Relaxed structures: Fm-3m SrCl2(111) on Pnma YCuS2(100)

7 cells of SrCl2(111) on 6 of YCuS2(100), with [12-3] along [001]; the film is strained by +4.5% and −4.3% in the plane and +0.4% along its normal. The learned potential PET-MAD placed the film on the substrate, for up to three pairs of terminations. DFT then relaxed up to 6 Å on each side of the interface, with the rest of the substrate held and the rest of the film rigid, and the same atoms of each slab alone.

The interface (70 Cl, 36 Cu, 72 S, 35 Sr and 36 Y atoms), relaxed in r2SCAN+rVV10:
249
Lattice="0 12.4583 0 -11.7902 -6.2292 0 0 0 51.84" pbc="T T F"
S -8.839 -1.516 6.513
S -4.909 -1.516 6.513
S -8.839 4.713 6.513
S -4.909 4.713 6.513
S -0.979 4.713 6.513
S -0.979 10.943 6.513
Y -10.805 -0.186 7.568
Y -6.875 -0.186 7.568
Y -2.945 -0.186 7.568
Y -10.805 6.043 7.568
Y -6.875 6.043 7.568
Y -2.945 6.043 7.568
Cu -8.83 -2.372 8.617
Cu -4.9 -2.372 8.617
Cu -8.83 3.858 8.617
Cu -4.9 3.857 8.617
Cu -0.97 3.857 8.617
Cu -0.97 10.087 8.617
S -8.843 1.51 8.72
S -4.913 1.51 8.72
S -0.983 1.51 8.72
S -8.843 7.739 8.72
S -4.913 7.739 8.72
S -0.983 7.739 8.72
Cu -10.807 -3.919 9.844
S -10.805 -1.587 9.83
S -6.875 -1.587 9.83
Cu -10.807 2.311 9.844
Cu -6.877 2.311 9.844
Cu -2.947 2.311 9.844
S -10.805 4.642 9.83
S -6.875 4.642 9.83
S -2.945 4.642 9.83
Cu -6.877 8.54 9.844
Cu -2.947 8.54 9.844
S -2.945 10.871 9.83
Y -8.842 -0.022 11.053
Y -4.912 -0.022 11.053
Y -0.982 -0.022 11.053
Y -8.842 6.207 11.053
Y -4.912 6.207 11.053
Y -0.982 6.207 11.053
S -10.808 -4.738 11.986
S -10.808 1.491 11.986
S -6.878 1.491 11.986
S -2.948 1.491 11.986
S -6.878 7.721 11.986
S -2.948 7.72 11.986
S -8.843 -1.623 13.216
S -4.913 -1.623 13.216
S -8.843 4.606 13.216
S -4.913 4.606 13.216
S -0.983 4.606 13.216
S -0.983 10.835 13.216
Y -10.808 -3.143 14.157
Y -6.878 -3.143 14.157
Y -10.808 3.086 14.157
Y -6.878 3.086 14.157
Y -2.948 3.086 14.157
Y -2.948 9.316 14.157
Cu -8.843 -0.766 15.332
Cu -4.913 -0.766 15.332
Cu -8.843 5.463 15.332
Cu -4.913 5.463 15.332
Cu -0.983 5.463 15.332
Cu -0.983 11.692 15.332
S -8.843 -4.659 15.436
S -8.843 1.57 15.436
S -4.913 1.57 15.436
S -0.983 1.57 15.436
S -4.913 7.799 15.436
S -0.983 7.799 15.436
S -10.808 -1.57 16.464
S -6.878 -1.57 16.464
S -10.808 4.659 16.464
S -6.878 4.659 16.464
S -2.948 4.659 16.464
S -2.948 10.888 16.464
Cu -10.808 -5.463 16.568
Cu -10.808 0.766 16.568
Cu -6.878 0.766 16.568
Cu -2.948 0.766 16.568
Cu -6.878 6.995 16.568
Cu -2.948 6.995 16.568
Y -8.843 -3.086 17.744
Y -8.843 3.143 17.744
Y -4.913 3.143 17.744
Y -0.983 3.143 17.744
Y -4.913 9.372 17.744
Y -0.983 9.372 17.744
S -10.808 -4.606 18.684
S -10.808 1.623 18.684
S -6.878 1.623 18.684
S -2.948 1.623 18.684
S -6.878 7.852 18.684
S -2.948 7.852 18.684
S -8.843 -1.491 19.915
S -4.913 -1.491 19.915
S -8.843 4.738 19.915
S -4.913 4.738 19.915
S -0.983 4.738 19.915
S -0.983 10.967 19.915
Y -10.812 6.245 20.842
Y -6.876 6.25 20.849
Y -10.803 0.024 20.852
Y -6.876 0.033 20.85
Y -2.95 0.02 20.853
Y -2.952 6.248 20.852
Cu -8.86 -2.324 22.044
Cu -4.899 -2.339 22.041
Cu -4.912 3.892 22.039
Cu -1.003 3.892 22.045
Cu -0.989 10.123 22.048
S -8.871 -4.66 22.073
S -8.853 1.568 22.144
S -0.987 1.559 22.149
Cu -8.822 3.904 22.052
S -4.891 7.784 22.124
S -0.979 7.777 22.126
S -4.907 1.554 22.15
S -6.878 -1.531 23.133
S -2.944 -1.545 23.149
S -10.814 4.673 23.125
S -10.817 -1.571 23.181
S -2.976 4.647 23.214
S -6.842 4.695 23.154
Cu -6.896 8.602 23.162
Cu -6.892 2.349 23.325
Cu -2.948 2.297 23.343
Cu -2.916 8.579 23.336
Cu -10.807 -3.902 23.35
Cu -10.843 2.328 23.377
Y -1.012 6.219 24.349
Y -8.832 0.014 24.392
Y -4.922 -0.018 24.41
Y -0.952 0.007 24.401
Y -8.848 6.28 24.355
Y -4.932 6.308 24.436
S -6.932 7.807 25.284
S -6.849 1.46 25.446
S -2.915 7.704 25.439
S -10.804 -4.752 25.498
S -10.833 1.379 25.467
S -2.94 1.429 25.503
Cl -8.775 4.231 25.951
Cl -0.94 10.562 26.212
Cl -8.603 -1.694 26.439
Cl -4.85 -1.716 26.442
Cl -1.251 4.864 26.873
Cl -5.174 5.462 27.071
Sr -3.635 3.207 27.778
Sr -0.838 7.796 27.826
Sr -10.743 -2.918 27.943
Sr -5.821 8.345 27.9
Sr -2.684 -0.824 28.205
Sr -7.519 0.496 28.202
Sr -9.347 5.008 28.454
Cl -1.308 1.75 28.868
Cl -8.641 7.673 28.921
Cl -10.344 -0.093 29.006
Cl -4.767 0.953 29.031
Cl -3.236 8.85 29.026
Cl -7.219 3.274 29.135
Cl -0.073 10.284 29.258
Cl -6.628 -1.878 29.42
Cl -3.863 4.047 30.68
Cl -10.905 -3.149 31.01
Cl -0.92 7.393 31.038
Cl -5.874 8.015 31.023
Cl -2.563 -0.586 31.171
Cl -7.668 0.448 31.274
Cl -9.289 4.844 31.317
Sr -5.345 -1.416 32.113
Sr -10.398 -0.526 32.113
Sr -1.976 2.143 32.113
Sr -7.029 3.033 32.113
Sr -3.66 6.593 32.113
Sr -8.713 7.483 32.113
Sr -0.292 10.152 32.113
Cl -11.502 -5.833 33.129
Cl -8.133 -2.273 33.129
Cl -4.765 1.286 33.129
Cl -9.818 2.176 33.129
Cl -1.396 4.846 33.129
Cl -6.449 5.736 33.129
Cl -3.08 9.295 33.129
Cl -5.363 -1.449 35.133
Cl -10.416 -0.559 35.133
Cl -1.994 2.11 35.133
Cl -7.048 3 35.133
Cl -3.679 6.56 35.133
Cl -8.732 7.45 35.133
Cl -0.31 10.119 35.133
Sr -11.52 -5.865 36.149
Sr -8.152 -2.306 36.149
Sr -4.783 1.254 36.149
Sr -9.836 2.143 36.149
Sr -1.415 4.813 36.149
Sr -6.467 5.703 36.149
Sr -3.099 9.262 36.149
Cl -10.941 -3.163 37.166
Cl -2.519 -0.494 37.166
Cl -7.572 0.396 37.166
Cl -4.203 3.956 37.166
Cl -9.256 4.846 37.166
Cl -0.835 7.515 37.166
Cl -5.888 8.405 37.166
Cl -11.539 -5.899 39.17
Cl -8.17 -2.339 39.17
Cl -4.802 1.22 39.17
Cl -9.855 2.11 39.17
Cl -1.433 4.78 39.17
Cl -6.486 5.67 39.17
Cl -3.117 9.229 39.17
Sr -10.959 -3.196 40.185
Sr -2.537 -0.526 40.185
Sr -7.59 0.364 40.185
Sr -4.222 3.923 40.185
Sr -9.275 4.813 40.185
Sr -0.853 7.483 40.185
Sr -5.906 8.373 40.185
Cl -5.343 -1.4 41.199
Cl -10.396 -0.51 41.199
Cl -1.974 2.159 41.199
Cl -7.027 3.049 41.199
Cl -3.658 6.609 41.199
Cl -8.711 7.498 41.199
Cl -0.29 10.168 41.199
Cl -11.062 -3.326 43.178
Cl -2.64 -0.656 43.178
Cl -7.693 0.234 43.178
Cl -4.325 3.793 43.178
Cl -9.378 4.683 43.178
Cl -0.956 7.353 43.178
Cl -6.009 8.243 43.178
Sr -5.431 -1.509 44.185
Sr -10.484 -0.619 44.185
Sr -2.063 2.05 44.185
Sr -7.116 2.94 44.185
Sr -3.747 6.5 44.185
Sr -8.8 7.389 44.185
Sr -0.379 10.059 44.185
Cl -11.627 -5.965 45.293
Cl -8.258 -2.405 45.293
Cl -4.889 1.154 45.293
Cl -9.943 2.044 45.293
Cl -1.521 4.714 45.293
Cl -6.574 5.604 45.293
Cl -3.205 9.163 45.293

The strained slab of Fm-3m SrCl2(111) alone (70 Cl and 35 Sr atoms), relaxed in r2SCAN+rVV10:
105
Lattice="0 12.4583 0 -11.7902 -6.2292 0 0 0 32" pbc="T T F"
Cl -1.324 4.911 6.849
Cl -11.437 -5.769 6.852
Cl -8.074 -2.21 6.855
Cl -4.701 1.35 6.851
Cl -9.75 2.243 6.851
Cl -6.383 5.801 6.851
Cl -3.011 9.359 6.852
Sr -10.906 -3.101 7.972
Sr -2.486 -0.437 7.969
Sr -7.542 0.456 7.97
Sr -4.173 4.013 7.97
Sr -9.229 4.903 7.973
Sr -0.806 7.572 7.971
Sr -5.858 8.459 7.972
Cl -5.269 -1.292 8.976
Cl -10.318 -0.393 8.982
Cl -1.903 2.272 8.978
Cl -6.956 3.166 8.978
Cl -3.585 6.721 8.979
Cl -8.643 7.607 8.981
Cl -0.219 10.279 8.977
Cl -10.976 -3.222 10.956
Cl -2.551 -0.553 10.957
Cl -7.604 0.335 10.959
Cl -4.237 3.897 10.956
Cl -9.293 4.785 10.962
Cl -0.869 7.454 10.959
Cl -5.924 8.344 10.957
Sr -5.36 -1.425 11.97
Sr -10.413 -0.536 11.97
Sr -1.991 2.134 11.97
Sr -7.044 3.024 11.97
Sr -3.676 6.583 11.97
Sr -8.729 7.473 11.97
Sr -0.307 10.143 11.97
Cl -11.518 -5.842 12.987
Cl -8.149 -2.283 12.987
Cl -4.78 1.277 12.987
Cl -9.833 2.167 12.987
Cl -1.412 4.836 12.987
Cl -6.465 5.726 12.987
Cl -3.096 9.286 12.987
Cl -5.378 -1.459 14.991
Cl -10.431 -0.569 14.991
Cl -2.01 2.101 14.991
Cl -7.063 2.991 14.991
Cl -3.694 6.55 14.991
Cl -8.747 7.44 14.991
Cl -0.326 10.11 14.991
Sr -11.536 -5.875 16.007
Sr -8.167 -2.315 16.007
Sr -4.798 1.244 16.007
Sr -9.851 2.134 16.007
Sr -1.43 4.804 16.007
Sr -6.483 5.694 16.007
Sr -3.114 9.253 16.007
Cl -10.956 -3.173 17.023
Cl -2.534 -0.503 17.023
Cl -7.587 0.387 17.023
Cl -4.219 3.946 17.023
Cl -9.272 4.836 17.023
Cl -0.85 7.506 17.023
Cl -5.903 8.396 17.023
Cl -11.554 -5.908 19.027
Cl -8.186 -2.348 19.027
Cl -4.817 1.211 19.027
Cl -9.87 2.101 19.027
Cl -1.448 4.771 19.027
Cl -6.501 5.66 19.027
Cl -3.133 9.22 19.027
Sr -10.974 -3.205 20.043
Sr -2.553 -0.536 20.043
Sr -7.606 0.354 20.043
Sr -4.237 3.914 20.043
Sr -9.29 4.804 20.043
Sr -0.868 7.473 20.043
Sr -5.921 8.363 20.043
Cl -5.358 -1.41 21.057
Cl -10.411 -0.52 21.057
Cl -1.989 2.15 21.057
Cl -7.042 3.04 21.057
Cl -3.674 6.599 21.057
Cl -8.727 7.489 21.057
Cl -0.305 10.159 21.057
Cl -11.077 -3.335 23.036
Cl -2.656 -0.665 23.036
Cl -7.709 0.224 23.036
Cl -4.34 3.784 23.036
Cl -9.393 4.674 23.036
Cl -0.971 7.343 23.036
Cl -6.024 8.233 23.036
Sr -5.447 -1.519 24.043
Sr -10.5 -0.629 24.043
Sr -2.078 2.041 24.043
Sr -7.131 2.931 24.043
Sr -3.763 6.49 24.043
Sr -8.816 7.38 24.043
Sr -0.394 10.05 24.043
Cl -11.642 -5.974 25.151
Cl -8.274 -2.415 25.151
Cl -4.905 1.145 25.151
Cl -9.958 2.035 25.151
Cl -1.536 4.704 25.151
Cl -6.589 5.594 25.151
Cl -3.221 9.154 25.151
